Relaxed structures from a DFT study of these cases:
- S in place of one Ir atom in the top plane of the Ir(111) surface
- S in place of one Ir atom 2.2 Å below the Ir(111) surface
- S in place of one Ir atom 4.4 Å below the Ir(111) surface

They can include metastable forms, forms that only their symmetry keeps from distorting, and reference structures, such as a clean host or a free molecule. Many lattices were held, and may come from another functional. Learned potentials proposed many of the starting structures, and made any amorphous part.

A slab (53 Ir and 1 S atoms), relaxed in rev-vdW-DF2 with the first 18 atoms held:
54
Lattice="8.1915 0 0 -4.0958 7.0941 0 0 0 24.6" pbc="T T F"
Ir 1.365 0.788 5.5
Ir 4.096 0.788 5.5
Ir 6.826 0.788 5.5
Ir 0 3.153 5.5
Ir 2.731 3.153 5.5
Ir 5.461 3.153 5.5
Ir -1.365 5.518 5.5
Ir 1.365 5.518 5.5
Ir 4.096 5.518 5.5
Ir 0 0 7.73
Ir 2.731 0 7.73
Ir 5.461 0 7.73
Ir -1.365 2.365 7.73
Ir 1.365 2.365 7.73
Ir 4.096 2.365 7.73
Ir -2.73 4.729 7.73
Ir 0 4.729 7.73
Ir 2.73 4.729 7.73
Ir 0.001 1.572 9.932
Ir 2.733 1.578 9.938
Ir 5.459 1.575 9.93
Ir 1.367 3.941 9.939
Ir 4.093 3.94 9.93
Ir -2.734 6.309 9.932
Ir 0.001 6.308 9.939
Ir 2.732 6.307 9.938
Ir -1.365 3.942 9.964
Ir 1.365 0.788 12.168
Ir 4.097 0.788 12.175
Ir 6.826 0.79 12.163
Ir 0.009 3.153 12.165
Ir 2.731 3.154 12.175
Ir 5.463 3.154 12.173
Ir -1.361 5.525 12.165
Ir 1.362 5.515 12.174
Ir 4.097 5.517 12.163
Ir 0.008 0.005 14.378
Ir 2.723 0.037 14.418
Ir 5.438 0.018 14.394
Ir 1.393 2.34 14.419
Ir 4.073 2.352 14.383
Ir 6.815 2.367 14.37
Ir -0.011 4.723 14.366
Ir 2.734 4.7 14.393
Ir 5.457 4.718 14.37
Ir -0.015 1.573 16.53
Ir -1.353 3.949 16.543
Ir 1.314 3.969 16.538
Ir -0.003 6.248 16.538
Ir -2.741 6.296 16.53
Ir 5.506 1.519 16.618
Ir 4.068 4.009 16.618
Ir 2.728 6.305 16.569
S 3.858 2.228 17.958

A slab (53 Ir and 1 S atoms), relaxed in rev-vdW-DF2 with the first 18 atoms held:
54
Lattice="8.1915 0 0 -4.0958 7.0941 0 0 0 24.6" pbc="T T F"
Ir 1.365 0.788 5.5
Ir 4.096 0.788 5.5
Ir 6.826 0.788 5.5
Ir 0 3.153 5.5
Ir 2.731 3.153 5.5
Ir 5.461 3.153 5.5
Ir -1.365 5.518 5.5
Ir 1.365 5.518 5.5
Ir 4.096 5.518 5.5
Ir 0 0 7.73
Ir 2.731 0 7.73
Ir 5.461 0 7.73
Ir -1.365 2.365 7.73
Ir 1.365 2.365 7.73
Ir 4.096 2.365 7.73
Ir -2.73 4.729 7.73
Ir 0 4.729 7.73
Ir 2.73 4.729 7.73
Ir 0.002 1.568 9.931
Ir 2.731 1.579 9.936
Ir 5.461 1.579 9.931
Ir 1.362 3.94 9.939
Ir 4.088 3.941 9.931
Ir -2.729 6.302 9.938
Ir 0.005 6.313 9.936
Ir 2.731 6.306 9.939
Ir -1.363 3.941 9.963
Ir 1.366 0.786 12.174
Ir 4.097 0.788 12.17
Ir 6.824 0.79 12.164
Ir 0.001 3.144 12.167
Ir 2.728 3.155 12.172
Ir 5.462 3.165 12.167
Ir -1.354 5.526 12.161
Ir 1.365 5.515 12.183
Ir 4.098 5.516 12.172
Ir 0.018 0.002 14.388
Ir 2.74 0.035 14.41
Ir 5.434 0.02 14.394
Ir 1.384 2.338 14.401
Ir 4.074 2.364 14.364
Ir 6.791 2.367 14.367
Ir -2.709 4.733 14.374
Ir 0.015 4.691 14.377
Ir 2.724 4.707 14.398
Ir -0.147 1.558 16.532
Ir 0.045 6.18 16.525
Ir -2.692 6.357 16.534
Ir 5.301 1.541 16.626
Ir 1.405 3.779 16.629
Ir -1.324 3.937 16.553
Ir 4.165 4.125 16.592
Ir 2.709 6.366 16.564
S 3.227 2.4 17.663

A slab (53 Ir and 1 S atoms), relaxed in rev-vdW-DF2 with the first 18 atoms held:
54
Lattice="8.1915 0 0 -4.0958 7.0941 0 0 0 24.6" pbc="T T F"
Ir 1.365 0.788 5.5
Ir 4.096 0.788 5.5
Ir 6.826 0.788 5.5
Ir 0 3.153 5.5
Ir 2.731 3.153 5.5
Ir 5.461 3.153 5.5
Ir -1.365 5.518 5.5
Ir 1.365 5.518 5.5
Ir 4.096 5.518 5.5
Ir 0 0 7.73
Ir 2.731 0 7.73
Ir 5.461 0 7.73
Ir -1.365 2.365 7.73
Ir 1.365 2.365 7.73
Ir 4.096 2.365 7.73
Ir -2.73 4.729 7.73
Ir 0 4.729 7.73
Ir 2.73 4.729 7.73
Ir -0.003 1.575 9.938
Ir 2.733 1.575 9.94
Ir 5.461 1.577 9.937
Ir -1.363 3.94 9.936
Ir 1.365 3.944 9.938
Ir 4.093 3.939 9.937
Ir -2.73 6.309 9.937
Ir 0 6.305 9.938
Ir 2.732 6.305 9.938
Ir 1.365 0.785 12.176
Ir 4.106 0.782 12.161
Ir 6.816 0.783 12.162
Ir 5.461 3.136 12.172
Ir -0.003 3.155 12.174
Ir 2.733 3.155 12.176
Ir -1.35 5.526 12.172
Ir 1.365 5.529 12.161
Ir 4.08 5.527 12.174
Ir -0.004 0.011 14.361
Ir 2.731 0.01 14.359
Ir -1.356 2.359 14.359
Ir 1.365 2.365 14.385
Ir 4.088 2.359 14.359
Ir -2.731 4.73 14.409
Ir 0.01 4.725 14.36
Ir 2.72 4.726 14.36
S 1.366 7.091 15.102
Ir -0.023 1.563 16.554
Ir 2.753 1.563 16.553
Ir 5.46 1.679 16.65
Ir -1.345 3.928 16.565
Ir 4.075 3.93 16.566
Ir 1.365 3.966 16.554
Ir -2.732 6.329 16.565
Ir -0.091 6.254 16.651
Ir 2.82 6.253 16.653

A slab (53 Ir and 1 S atoms), relaxed in rev-vdW-DF2 with the first 18 atoms held:
54
Lattice="8.1915 0 0 -4.0958 7.0941 0 0 0 24.6" pbc="T T F"
Ir 1.365 0.788 5.5
Ir 4.096 0.788 5.5
Ir 6.826 0.788 5.5
Ir 0 3.153 5.5
Ir 2.731 3.153 5.5
Ir 5.461 3.153 5.5
Ir -1.365 5.518 5.5
Ir 1.365 5.518 5.5
Ir 4.096 5.518 5.5
Ir 0 0 7.73
Ir 2.731 0 7.73
Ir 5.461 0 7.73
Ir -1.365 2.365 7.73
Ir 1.365 2.365 7.73
Ir 4.096 2.365 7.73
Ir -2.73 4.729 7.73
Ir 0 4.729 7.73
Ir 2.73 4.729 7.73
Ir -0.003 1.575 9.937
Ir 2.721 1.57 9.944
Ir 5.462 1.578 9.94
Ir -1.382 3.908 9.92
Ir 1.356 3.936 9.944
Ir -2.767 6.308 9.921
Ir -0.032 6.288 9.926
Ir 2.734 6.306 9.94
Ir 4.101 3.945 9.956
S -0.875 5.786 12.116
Ir 1.342 0.797 12.173
Ir 4.107 0.845 12.192
Ir 6.845 0.799 12.184
Ir -0.008 3.132 12.173
Ir 2.747 3.162 12.178
Ir 5.478 3.195 12.183
Ir 1.428 5.501 12.192
Ir 4.147 5.514 12.183
Ir 5.461 0.002 14.411
Ir -1.366 2.383 14.383
Ir 1.372 2.371 14.394
Ir 4.103 2.376 14.401
Ir -0.008 4.726 14.436
Ir 2.744 4.732 14.401
Ir 5.453 4.726 14.439
Ir -4.082 7.086 14.383
Ir -1.374 7.093 14.438
Ir -0.002 1.577 16.572
Ir 2.73 1.598 16.591
Ir 5.466 1.583 16.58
Ir -1.362 3.94 16.597
Ir 1.381 3.934 16.591
Ir 4.078 3.934 16.606
Ir -2.732 6.312 16.598
Ir 0.005 6.311 16.6
Ir 2.736 6.31 16.58

A slab (53 Ir and 1 S atoms), relaxed in rev-vdW-DF2 with the first 18 atoms held:
54
Lattice="8.1915 0 0 -4.0958 7.0941 0 0 0 24.6" pbc="T T F"
Ir 1.365 0.788 5.5
Ir 4.096 0.788 5.5
Ir 6.826 0.788 5.5
Ir 0 3.153 5.5
Ir 2.731 3.153 5.5
Ir 5.461 3.153 5.5
Ir -1.365 5.518 5.5
Ir 1.365 5.518 5.5
Ir 4.096 5.518 5.5
Ir 0 0 7.73
Ir 2.731 0 7.73
Ir 5.461 0 7.73
Ir -1.365 2.365 7.73
Ir 1.365 2.365 7.73
Ir 4.096 2.365 7.73
Ir -2.73 4.729 7.73
Ir 0 4.729 7.73
Ir 2.73 4.729 7.73
Ir 0 1.577 9.946
Ir 5.462 1.572 9.939
Ir -1.348 3.941 9.93
Ir 4.087 3.936 9.933
Ir -2.722 6.321 9.93
Ir 0.039 6.328 9.922
Ir 2.727 6.309 9.939
Ir 2.74 1.57 9.957
Ir 1.365 3.952 9.957
S -1.818 5.257 11.969
Ir 1.385 0.822 12.195
Ir 4.082 0.753 12.187
Ir 6.82 0.785 12.187
Ir 2.722 3.148 12.182
Ir 5.452 3.112 12.183
Ir 0.039 3.153 12.195
Ir 1.327 5.523 12.187
Ir 4.056 5.53 12.183
Ir 0.027 0.005 14.399
Ir 2.751 0.011 14.437
Ir -1.347 2.385 14.399
Ir 1.377 2.372 14.406
Ir 4.103 2.366 14.396
Ir -2.703 4.745 14.437
Ir 0.02 4.742 14.437
Ir 2.736 4.735 14.396
Ir 1.361 7.091 14.383
Ir 0.012 1.583 16.582
Ir 2.746 1.608 16.6
Ir 5.475 1.577 16.577
Ir -1.357 3.946 16.595
Ir 1.401 3.938 16.601
Ir 4.091 3.938 16.592
Ir -2.721 6.31 16.595
Ir 0.013 6.312 16.602
Ir 2.738 6.318 16.577
